Relaxed structures: LaAl0.5Lu0.5O3/PbZrO3 on NdScO3(001)

Each layer is strained to the substrate's lattice, and an alloy is one ordered cell. In a superlattice, the layers' middles were held while the interfaces relaxed.

Bulk LaAl0.5Lu0.5O3, strained in its (001) plane, started from a⁻a⁻c⁻ tilts (LaAl0.5Lu0.5O3), relaxed in r2SCAN:
{"group": "P-1", "cell": {"a": 5.582, "b": 5.622, "c": 5.673, "alpha": 90.72, "beta": 119.35, "gamma": 119.04}, "sites": [["Al", "1a", 0, 0, 0], ["La", "2i", 0.4936, 0.7525, 0.2351], ["Lu", "1g", 0, 0.5, 0.5], ["O", "2i", 0.1007, 0.2993, 0.8303], ["O", "2i", 0.1052, 0.8266, 0.8106], ["O", "2i", 0.4685, 0.2286, 0.3277]]}

A superlattice of the two layers (6 Al, 11 La, 5 Lu, 72 O, 13 Pb and 13 Zr atoms), relaxed in r2SCAN:
120
Lattice="5.683 0 0 0 5.683 0 0.1681 0 49.4803" pbc="T T T"
O 4.273 1.318 0.32
O 4.408 4.255 0.32
O 0.448 0.068 1.852
La 5.681 2.729 1.92
La 2.874 5.536 1.938
O 2.442 2.947 2.034
O 3.961 1.278 3.588
O 4.423 3.958 3.592
Al 2.895 2.851 3.95
Lu 0.017 0.022 3.955
O 1.329 1.751 4.284
O 1.788 4.425 4.285
O 3.378 2.723 5.823
La 2.837 0.194 5.937
La 0.096 3.042 5.965
O 5.232 5.556 6.089
O 1.175 1.556 7.58
O 1.585 4.55 7.59
Al 0.061 0 7.96
Lu 2.903 2.841 7.96
O 4.22 1.133 8.329
O 4.631 4.127 8.339
O 0.577 0.125 9.818
La 5.711 2.651 9.938
La 2.967 5.493 9.961
O 2.417 2.966 10.081
O 4.047 1.285 11.56
O 4.457 3.975 11.57
Lu 0.092 0 11.939
Al 2.933 2.841 11.939
O 1.409 1.708 12.309
O 1.82 4.398 12.319
O 3.449 2.717 13.797
La 2.9 0.19 13.917
La 0.156 3.032 13.941
O 5.29 5.558 14.061
O 1.23 1.563 15.537
O 1.647 4.557 15.551
Al 0.118 0.007 15.919
Lu 2.966 2.845 15.918
O 4.275 1.132 16.29
O 4.691 4.133 16.302
O 0.631 0.13 17.774
La 0.095 2.674 17.907
La 3.022 5.502 17.931
O 2.491 2.962 18.024
O 4.113 1.335 19.544
O 4.496 3.986 19.566
Lu 0.149 0.018 19.889
Al 2.967 2.841 19.895
O 1.425 1.75 20.221
O 1.825 4.349 20.207
Pb 2.963 0.095 21.797
O 3.447 2.802 21.89
La 0.2 3.031 21.852
O 5.455 5.519 22.016
O 1.264 1.709 23.651
O 1.787 4.449 23.685
Zr 0.152 0.011 24.048
Zr 3.027 2.822 23.956
O 4.744 3.914 24.224
O 4.119 1.105 24.324
Pb 0.177 2.789 26.136
O 2.669 2.873 26.127
Pb 3.008 5.579 26.175
O 0.513 5.664 26.155
O 4.121 1.102 28.028
O 4.729 3.952 28.023
Zr 2.999 2.832 28.239
Zr 0.174 5.678 28.267
O 1.285 1.709 28.484
O 1.888 4.548 28.499
Pb 3.031 0.103 30.389
O 3.336 2.784 30.376
Pb 0.139 2.942 30.387
O 5.525 5.63 30.382
O 1.285 1.723 32.281
O 1.892 4.564 32.281
Zr 0.168 0 32.501
Zr 3.01 2.841 32.501
O 4.127 1.119 32.721
O 4.734 3.96 32.721
O 0.49 0.046 34.623
Pb 0.192 2.739 34.623
O 2.687 2.888 34.623
Pb 2.986 5.58 34.623
O 4.127 1.119 36.526
O 4.734 3.96 36.526
Zr 0.168 0 36.746
Zr 3.01 2.841 36.746
O 1.285 1.723 36.966
O 1.892 4.564 36.966
Pb 3.034 0.103 38.868
O 3.332 2.795 38.868
Pb 0.144 2.944 38.868
O 5.529 5.637 38.868
O 1.28 1.722 40.792
O 1.901 4.569 40.804
Zr 3.012 2.833 40.997
Zr 0.164 5.671 41.028
O 4.125 1.114 41.225
O 4.736 3.95 41.215
O 2.687 2.888 43.137
O 0.49 0.068 43.163
Pb 0.196 2.671 43.15
Pb 2.958 5.546 43.152
O 4.147 1.119 45.092
O 4.728 3.96 45.064
Zr 3.018 2.803 45.243
Zr 5.835 5.628 45.362
O 1.269 1.731 45.481
O 1.923 4.583 45.481
Pb 0.196 2.622 47.447
O 3.276 2.925 47.365
Pb 2.962 5.532 47.445
O 5.629 0.09 47.493
O 1.458 1.478 49.304
O 1.659 4.416 49.291
Zr 3.012 2.811 49.418
Al 0.212 5.659 49.454
